Relaxed structures: R3m BaTiO3(11-20) on Fm-3m Li3Sb(110)

4 cells of BaTiO3(11-20) on 3 of Li3Sb(110), with [1-10-1] along [1-1-2]; the film is strained by +0.0% and −0.3% in the plane and +0.5% along its normal. The learned potential PET-MAD placed the film on the substrate, for up to three pairs of terminations. DFT then relaxed up to 6 Å on each side of the interface, with the rest of the substrate held and the rest of the film rigid, and the same atoms of each slab alone.

The interface (28 Ba, 90 Li, 84 O, 30 Sb and 28 Ti atoms), relaxed in r2SCAN+rVV10:
260
Lattice="4.6144 6.5257 0 -9.2287 6.5257 0 0 0 56" pbc="T T F"
Li 0.006 1.407 7.017
Li -4.608 5.12 7.024
Li 0.006 5.12 7.024
Li -4.608 7.933 7.017
Li 0.006 7.933 7.017
Li -4.608 11.645 7.024
Sb -6.916 6.53 7.077
Sb -2.302 6.53 7.077
Sb 2.312 6.53 7.077
Li -2.3 3.261 7.346
Li -6.914 9.786 7.346
Li -2.3 9.786 7.346
Sb -4.613 3.265 9.25
Sb 0.001 3.265 9.25
Sb -4.613 9.79 9.25
Li -6.921 4.956 9.376
Li -2.307 4.956 9.376
Li 2.308 4.956 9.376
Li -4.617 6.526 9.359
Li -0.003 6.526 9.359
Li 4.611 6.526 9.359
Li -6.92 8.098 9.377
Li -2.306 8.098 9.377
Li 2.308 8.098 9.377
Li 0 1.631 11.642
Li -2.307 3.263 11.642
Li 2.307 3.263 11.642
Li -4.614 4.894 11.642
Li 0 4.894 11.642
Sb -6.921 6.526 11.642
Sb -2.307 6.526 11.642
Sb 2.307 6.526 11.642
Li -4.614 8.157 11.642
Li 0 8.157 11.642
Li -2.307 9.789 11.642
Li -4.614 11.42 11.642
Li 0 0 13.949
Li -2.307 1.631 13.949
Sb -4.614 3.263 13.949
Sb 0 3.263 13.949
Li -6.921 4.894 13.949
Li -2.307 4.894 13.949
Li 2.307 4.894 13.949
Li -4.614 6.526 13.949
Li 0 6.526 13.949
Li -6.921 8.157 13.949
Li -2.307 8.157 13.949
Sb -4.614 9.789 13.949
Li 0 1.631 16.257
Li -2.307 3.263 16.257
Li 2.307 3.263 16.257
Li -4.614 4.894 16.257
Li 0 4.894 16.257
Sb -6.921 6.526 16.257
Sb -2.307 6.526 16.257
Sb 2.307 6.526 16.257
Li -4.614 8.157 16.257
Li 0 8.157 16.257
Li -2.307 9.789 16.257
Li -4.614 11.42 16.257
Li 0 0 18.564
Li -2.307 1.631 18.564
Sb -4.614 3.263 18.564
Sb 0 3.263 18.564
Li -6.921 4.894 18.564
Li -2.307 4.894 18.564
Li 2.307 4.894 18.564
Li -4.614 6.526 18.564
Li 0 6.526 18.564
Li -6.921 8.157 18.564
Li -2.307 8.157 18.564
Sb -4.614 9.789 18.564
Li 0 1.631 20.871
Li -2.307 3.263 20.871
Li 2.307 3.263 20.871
Li -4.614 4.894 20.871
Li 0 4.894 20.871
Sb -6.921 6.526 20.871
Sb -2.307 6.526 20.871
Sb 2.307 6.526 20.871
Li -4.614 8.157 20.871
Li 0 8.157 20.871
Li -2.307 9.789 20.871
Li -4.614 11.42 20.871
Li 0 0 23.178
Li -2.307 1.631 23.178
Sb -4.614 3.263 23.178
Sb 0 3.263 23.178
Li -6.921 4.894 23.178
Li -2.307 4.894 23.178
Li 2.307 4.894 23.178
Li -4.614 6.526 23.178
Li 0 6.526 23.178
Li -6.921 8.157 23.178
Li -2.307 8.157 23.178
Sb -4.614 9.789 23.178
Li 2.169 3.277 25.28
Li -2.183 9.595 25.316
Li -4.714 5.048 25.36
Sb -6.915 6.735 25.436
Li -2.296 3.283 25.547
Li -0.091 4.855 25.535
Sb 2.301 6.334 25.544
Sb -2.314 6.477 25.518
Li 0.044 8.054 25.494
Li -4.528 8.196 25.541
Li -4.402 11.438 25.47
Li -0.154 1.534 25.605
Sb -0.651 10.112 27.514
Li -7.602 7.957 27.737
Li 3.697 5.322 27.837
Li -5.209 6.533 27.805
Li -2.58 4.974 27.942
Sb -3.436 9.704 27.94
Sb -0.451 3.156 27.984
Li 0.934 5.74 27.959
Li -0.994 7.477 28.014
Li -7.517 5.729 28.872
Li 1.315 8.724 28.854
O -6.444 7.316 29.093
Li -5.819 9.194 29.07
O 0.51 7.034 29.212
O 3.427 4.892 29.569
O -3.248 5.193 29.635
O -7.985 5.831 30.728
Ba -1.078 0.946 30.849
O -3.306 2.6 30.771
Ba -5.64 4.176 30.877
Ba 1.208 4.231 30.925
Ti -2.356 4.324 30.929
Ba -3.372 7.49 30.906
O -5.67 9.096 30.915
Ti -4.654 10.841 30.938
O -1.036 5.834 31.04
Ti -6.784 7.438 30.978
Ti 0.122 7.351 30.996
O 1.22 1.739 32.096
O -5.644 6.594 32.138
O -1.066 8.34 32.087
O -1.022 3.337 32.228
O 1.331 6.649 32.184
O -3.343 9.938 32.183
O -3.368 4.979 32.328
O -5.628 11.568 32.311
O -3.368 7.469 33.634
O -1.048 0.939 33.67
Ba -3.394 2.576 33.709
Ti 0.001 2.628 33.703
O -5.677 4.203 33.673
O 1.26 4.206 33.655
Ba -7.992 5.847 33.721
Ba -5.695 9.109 33.723
Ti -2.279 9.168 33.703
Ba -1.093 5.848 33.751
Ti -4.535 5.85 33.777
Ti 2.392 5.856 33.789
O -5.66 6.663 35.048
O -3.37 9.928 35.039
O -1.052 3.398 35.051
O -3.378 5.034 35.121
O 3.547 5.033 35.117
O 1.263 6.659 35.059
O -7.964 8.28 35.087
O -1.058 8.283 35.083
Ba -1.106 0.948 36.532
O -3.323 2.617 36.533
Ba -5.72 4.211 36.532
Ti -2.347 4.203 36.533
Ba 1.201 4.211 36.532
O -7.937 5.88 36.533
O -1.016 5.88 36.533
Ti -6.962 7.466 36.533
Ba -3.413 7.474 36.532
Ti -0.04 7.466 36.533
O -5.63 9.143 36.533
Ti -4.655 10.728 36.533
O -3.304 5.013 37.937
O -7.918 8.275 37.937
O -0.997 8.275 37.937
O -5.611 11.538 37.937
O -0.999 3.382 37.969
O -5.613 6.645 37.969
O 1.308 6.645 37.969
O -3.306 9.908 37.969
O -1.016 0.986 39.373
Ba -3.413 2.58 39.372
Ti -0.04 2.571 39.373
O -5.63 4.248 39.373
O 1.292 4.248 39.373
Ba -8.027 5.843 39.372
Ti -4.655 5.834 39.373
Ba -1.106 5.843 39.372
Ti 2.267 5.834 39.373
O -3.323 7.511 39.373
Ba -5.72 9.105 39.372
Ti -2.347 9.097 39.373
O -0.997 3.381 40.778
O -3.306 5.014 40.809
O -5.611 6.644 40.778
O 1.31 6.644 40.778
O -7.921 8.277 40.809
O -0.999 8.277 40.809
O -3.304 9.907 40.778
O -5.613 11.54 40.809
Ba -1.106 0.948 42.213
O -3.323 2.617 42.213
Ba -5.72 4.211 42.213
Ti -2.347 4.203 42.213
Ba 1.201 4.211 42.213
O -7.937 5.88 42.213
O -1.016 5.88 42.213
Ti -6.962 7.466 42.213
Ba -3.413 7.474 42.213
Ti -0.04 7.466 42.213
O -5.63 9.143 42.213
Ti -4.655 10.728 42.213
O -0.999 3.382 43.65
O -3.304 5.013 43.618
O -5.613 6.645 43.65
O 1.308 6.645 43.65
O -7.918 8.275 43.618
O -0.997 8.275 43.618
O -3.306 9.908 43.65
O -5.611 11.538 43.618
Ba -3.389 2.575 45.019
Ba -8.004 5.838 45.019
Ba -1.082 5.838 45.019
Ba -5.697 9.101 45.019
O -1.007 0.975 45.065
Ti -0.036 2.581 45.071
O -5.622 4.238 45.065
O 1.3 4.238 45.065
Ti -4.651 5.843 45.071
Ti 2.271 5.843 45.071
O -3.314 7.501 45.065
Ti -2.344 9.106 45.071
O -3.305 5.005 46.384
O -7.919 8.268 46.384
O -0.998 8.268 46.384
O -5.612 11.531 46.384
O -0.932 3.329 46.528
O -5.547 6.592 46.528
O 1.375 6.592 46.528
O -3.24 9.855 46.528
Ti -2.401 4.338 47.796
Ti -7.015 7.601 47.796
Ti -0.093 7.601 47.796
Ti -4.708 10.864 47.796
O -3.243 2.519 47.875
O -7.857 5.782 47.875
O -0.936 5.782 47.875
O -5.55 9.044 47.875
Ba -1.065 0.952 48.016
Ba -5.679 4.215 48.016
Ba 1.242 4.215 48.016
Ba -3.372 7.478 48.016
O 1.242 1.781 49.053
O -3.373 5.043 49.053
O 3.549 5.043 49.053
O -1.066 8.306 49.053

The strained slab of R3m BaTiO3(11-20) alone (28 Ba, 84 O and 28 Ti atoms), relaxed in r2SCAN+rVV10:
140
Lattice="4.6144 6.5257 0 -9.2287 6.5257 0 0 0 33.6" pbc="T T F"
O 1.234 1.753 7.133
O -3.381 5.015 7.134
O 3.541 5.015 7.133
O -1.073 8.278 7.133
Ba -1.058 0.916 8.178
Ba -5.672 4.178 8.178
Ba 1.25 4.179 8.178
Ba -3.365 7.441 8.178
O -3.243 2.479 8.302
O -7.858 5.742 8.302
O -0.937 5.742 8.302
O -5.551 9.004 8.302
Ti -2.393 4.308 8.374
Ti -7.007 7.571 8.373
Ti -0.085 7.57 8.374
Ti -4.7 10.834 8.373
O -0.924 3.289 9.638
O -5.538 6.552 9.638
O 1.383 6.552 9.638
O -3.231 9.815 9.639
O -3.293 4.964 9.797
O -7.907 8.227 9.797
O -0.986 8.227 9.797
O -5.6 11.49 9.797
O -1.004 0.935 11.104
Ba -3.38 2.54 11.148
Ti -0.028 2.55 11.105
O -5.618 4.198 11.105
O 1.304 4.198 11.105
Ba -7.995 5.803 11.148
Ti -4.642 5.813 11.105
Ba -1.073 5.803 11.148
Ti 2.279 5.812 11.105
O -3.311 7.461 11.104
Ba -5.687 9.065 11.148
Ti -2.335 9.076 11.105
O -1.015 3.359 12.493
O -5.629 6.622 12.493
O 1.292 6.622 12.493
O -3.322 9.885 12.493
O -3.314 4.985 12.582
O -7.928 8.248 12.582
O -1.007 8.248 12.582
O -5.621 11.511 12.582
Ba -1.094 0.914 13.958
O -3.311 2.582 13.958
Ba -5.709 4.176 13.958
Ti -2.336 4.168 13.959
Ba 1.213 4.176 13.958
O -7.926 5.845 13.958
O -1.004 5.845 13.958
Ti -6.95 7.431 13.959
Ba -3.401 7.439 13.958
Ti -0.029 7.431 13.959
O -5.619 9.108 13.958
Ti -4.643 10.694 13.959
O -0.988 3.348 15.395
O -3.292 4.978 15.363
O -5.602 6.611 15.395
O 1.319 6.61 15.395
O -7.907 8.241 15.363
O -0.985 8.241 15.363
O -3.295 9.873 15.395
O -5.6 11.504 15.363
O -1.004 0.951 16.799
Ba -3.401 2.545 16.798
Ti -0.029 2.537 16.799
O -5.619 4.214 16.799
O 1.303 4.214 16.799
Ba -8.016 5.808 16.798
Ti -4.643 5.8 16.799
Ba -1.094 5.808 16.798
Ti 2.278 5.799 16.799
O -3.311 7.477 16.799
Ba -5.709 9.071 16.798
Ti -2.336 9.062 16.799
O -0.985 3.346 18.203
O -3.295 4.979 18.235
O -5.6 6.609 18.203
O 1.322 6.609 18.203
O -7.909 8.242 18.235
O -0.988 8.242 18.235
O -3.292 9.872 18.203
O -5.602 11.505 18.235
Ba -1.094 0.914 19.638
O -3.311 2.582 19.639
Ba -5.709 4.176 19.638
Ti -2.336 4.168 19.639
Ba 1.213 4.176 19.638
O -7.926 5.845 19.639
O -1.004 5.845 19.639
Ti -6.95 7.431 19.639
Ba -3.401 7.439 19.638
Ti -0.029 7.431 19.639
O -5.619 9.108 19.639
Ti -4.643 10.694 19.639
O -3.292 4.978 21.044
O -7.907 8.241 21.044
O -0.985 8.241 21.044
O -5.6 11.504 21.044
O -0.988 3.348 21.076
O -5.602 6.611 21.076
O 1.319 6.61 21.076
O -3.295 9.873 21.076
Ba -3.378 2.541 22.445
Ba -7.992 5.803 22.445
Ba -1.071 5.803 22.445
Ba -5.685 9.066 22.445
O -0.996 0.941 22.491
Ti -0.025 2.546 22.497
O -5.61 4.203 22.491
O 1.311 4.203 22.491
Ti -4.639 5.809 22.497
Ti 2.282 5.809 22.497
O -3.303 7.466 22.491
Ti -2.332 9.072 22.497
O -3.293 4.971 23.81
O -7.908 8.233 23.81
O -0.986 8.233 23.81
O -5.601 11.496 23.81
O -0.921 3.295 23.954
O -5.535 6.558 23.954
O 1.386 6.558 23.954
O -3.228 9.82 23.954
Ti -2.389 4.304 25.222
Ti -7.004 7.566 25.222
Ti -0.082 7.566 25.222
Ti -4.696 10.829 25.222
O -3.232 2.484 25.301
O -7.846 5.747 25.301
O -0.924 5.747 25.301
O -5.539 9.01 25.301
Ba -1.053 0.918 25.442
Ba -5.668 4.181 25.442
Ba 1.254 4.181 25.442
Ba -3.361 7.443 25.442
O -3.361 5.009 26.479
O -7.976 8.271 26.479
O -1.054 8.271 26.479
O -5.669 11.534 26.479
